Relaxed crystal structures

NaW2O6F (Imma), relaxed in r2SCAN:
{"group": "Imma", "cell": {"a": 7.267, "b": 7.24, "c": 10.257}, "sites": [["Na", "4b", 0, 0, 0.5], ["W", "4a", 0, 0, 0], ["W", "4c", 0.25, 0.25, 0.25], ["F", "4e", 0, 0.25, 0.5969], ["O", "4e", 0, 0.25, 0.3077], ["O", "4e", 0, 0.25, 0.9445], ["O", "16j", 0.1829, 0.4314, 0.1245]]}

NaW2O6F (Cc), relaxed in r2SCAN:
{"group": "Ia", "cell": {"a": 7.277, "b": 10.35, "c": 7.212, "beta": 89.37}, "sites": [["Na", "4a", 0.27, 0.214, 0], ["W", "4a", 0.0263, 0.0019, 0.3163], ["W", "4a", 0.2656, 0.7235, 0.5207], ["O", "4a", 0.2636, 0.057, 0.2861], ["O", "4a", 0.2623, 0.6944, 0.2743], ["O", "4a", 0.0778, 0.6206, 0.5978], ["O", "4a", 0.4477, 0.6196, 0.5946], ["O", "4a", 0.0781, 0.6282, 0.969], ["O", "4a", 0.4422, 0.6283, 0.9654], ["F", "4a", 0.2433, 0.1597, 0.7245]]}

NaAlSi2O6 (P43212), relaxed in r2SCAN:
{"group": "P4_32_12", "cell": {"a": 7.388, "c": 9.691}, "sites": [["Na", "4a", 0.8429, 0.8429, 0], ["Al", "4a", 0.4503, 0.4503, 0], ["Si", "8b", 0.3683, 0.1449, 0.1979], ["O", "8b", 0.5248, 0.0955, 0.3101], ["O", "8b", 0.1813, 0.0885, 0.2717], ["O", "8b", 0.3739, 0.3553, 0.1546]]}

NaSi2BO6 (P43212), relaxed in r2SCAN:
{"group": "P4_32_12", "cell": {"a": 7.081, "c": 9.461}, "sites": [["Na", "4a", 0.8548, 0.8548, 0], ["B", "4a", 0.4327, 0.4327, 0], ["Si", "8b", 0.3379, 0.1391, 0.1925], ["O", "8b", 0.4802, 0.1109, 0.3262], ["O", "8b", 0.1357, 0.1016, 0.2634], ["O", "8b", 0.355, 0.3492, 0.1296]]}

NaSi2BO6 (P43), relaxed in r2SCAN:
{"group": "P4_3", "cell": {"a": 6.994, "c": 9.376}, "sites": [["Na", "4a", 0.8553, 0.3472, 0], ["B", "4a", 0.444, 0.9233, 0.004], ["Si", "4a", 0.3382, 0.6351, 0.2088], ["Si", "4a", 0.1458, 0.8362, 0.826], ["O", "4a", 0.4516, 0.6092, 0.3604], ["O", "4a", 0.1224, 1.0079, 0.7109], ["O", "4a", 0.1187, 0.6307, 0.2572], ["O", "4a", 0.0741, 0.6526, 0.7356], ["O", "4a", 0.395, 0.8381, 0.1419], ["O", "4a", 0.3638, 0.8176, 0.8817]]}

NaSi2BO6 (P43), relaxed in PBEsol:
{"group": "P4_3", "cell": {"a": 7.014, "c": 9.411}, "sites": [["Na", "4a", 0.8561, 0.3481, 0], ["B", "4a", 0.4439, 0.923, 0.004], ["Si", "4a", 0.3378, 0.635, 0.2082], ["Si", "4a", 0.1459, 0.8356, 0.8265], ["O", "4a", 0.4505, 0.609, 0.3604], ["O", "4a", 0.1223, 0.0075, 0.7112], ["O", "4a", 0.118, 0.6312, 0.2572], ["O", "4a", 0.0741, 0.6523, 0.7353], ["O", "4a", 0.3952, 0.8386, 0.1419], ["O", "4a", 0.3643, 0.8167, 0.8821]]}

NaB2PO6 (P43), relaxed in r2SCAN:
{"group": "P4_3", "cell": {"a": 6.754, "c": 8.663}, "sites": [["Na", "4a", 0.7628, 0.2706, 0], ["P", "4a", 0.4437, 0.9386, -0.002], ["B", "4a", 0.3762, 0.628, 0.1959], ["B", "4a", 0.1299, 0.8743, 0.8099], ["O", "4a", 0.4927, 0.5925, 0.3278], ["O", "4a", 0.1001, 0.0125, 0.6908], ["O", "4a", 0.1574, 0.6035, 0.2684], ["O", "4a", 0.0837, 0.668, 0.7242], ["O", "4a", 0.376, 0.8402, 0.1488], ["O", "4a", 0.3474, 0.8515, 0.8518]]}

NaB2PO6 (P21), relaxed in r2SCAN:
{"group": "P2_1", "cell": {"a": 6.738, "b": 8.378, "c": 7.399, "beta": 90.24}, "sites": [["Na", "2a", 0.1881, 0, 0.8237], ["Na", "2a", 0.3133, 0.4119, 0.3198], ["P", "2a", 0.9996, 1.0801, 0.4138], ["P", "2a", 0.506, 0.3316, 0.909], ["B", "2a", 0.6781, 0.2497, 0.4372], ["B", "2a", 0.6036, 0.5306, 0.6112], ["B", "2a", 0.8947, 0.879, 0.1144], ["B", "2a", 0.8258, 0.1577, 0.9362], ["O", "2a", 0.6364, 0.4008, 0.486], ["O", "2a", 0.4435, 0.6242, 0.5404], ["O", "2a", 0.0428, 0.7762, 0.0382], ["O", "2a", 0.8571, 1.0051, -0.0135], ["O", "2a", 0.5373, 0.3612, 0.1053], ["O", "2a", 0.7857, 0.6371, 0.6265], ["O", "2a", 0.7076, 0.7783, 0.1423], ["O", "2a", 0.9638, 1.046, 0.6081], ["O", "2a", 0.8651, 0.2247, 0.3535], ["O", "2a", 0.5651, 0.48, 0.7987], ["O", "2a", 0.9514, 0.9332, 0.2964], ["O", "2a", 0.6412, 0.1874, 0.849]]}

NaSi2BO6 (I41/a), relaxed in r2SCAN:
{"group": "I4_1/a", "origin": 2, "cell": {"a": 12.043, "c": 12.942}, "sites": [["Na", "16f", 0.3825, 0.3576, 0.105], ["Si", "16f", 0.052, 0.4082, 0.1714], ["B", "16f", 0.1603, 0.6189, 0.1282], ["Si", "16f", 0.3836, 0.6382, 0.0822], ["O", "16f", 0.1358, 0.327, 0.1095], ["O", "16f", 0.0749, 0.5329, 0.1338], ["O", "16f", 0.1522, 0.6856, 0.2237], ["O", "16f", 0.1337, 0.6954, 0.0438], ["O", "16f", 0.2726, 0.5719, 0.1149], ["O", "16f", 0.4765, 0.6144, 0.172]]}

NaSi2BO6 (P1), relaxed in r2SCAN:
{"group": "P1", "cell": {"a": 8.126, "b": 4.729, "c": 7.066, "alpha": 89.73, "beta": 114.5, "gamma": 89.93}, "sites": [["Na", "1a", 0.35, 0.36, 0.28], ["Na", "1a", 0.6637, 0.8547, 0.7861], ["B", "1a", 0.1113, 0.8255, 0.1148], ["Si", "1a", 0.9047, 0.3291, 0.9625], ["Si", "1a", 0.1137, 0.8045, 0.5212], ["Si", "1a", 0.8774, 0.3085, 0.5138], ["Si", "1a", 0.3906, 0.8636, 0.9651], ["B", "1a", 0.6157, 0.3641, 0.0991], ["O", "1a", 0.2562, 0.7381, 0.0577], ["O", "1a", 0.738, 0.241, 1.0173], ["O", "1a", 0.946, 0.6644, 0.9917], ["O", "1a", 0.0795, 0.1326, 0.0862], ["O", "1a", 0.1783, 0.7498, 0.3378], ["O", "1a", 0.8207, 0.2583, 0.7095], ["O", "1a", 0.0524, 0.5132, 0.5937], ["O", "1a", 0.9414, 1.0135, 0.4526], ["O", "1a", 0.2888, 0.9305, 0.714], ["O", "1a", 0.7033, 0.4328, 0.324], ["O", "1a", 0.5394, 0.6259, 0.9816], ["O", "1a", 0.4741, 0.1573, 0.078]]}
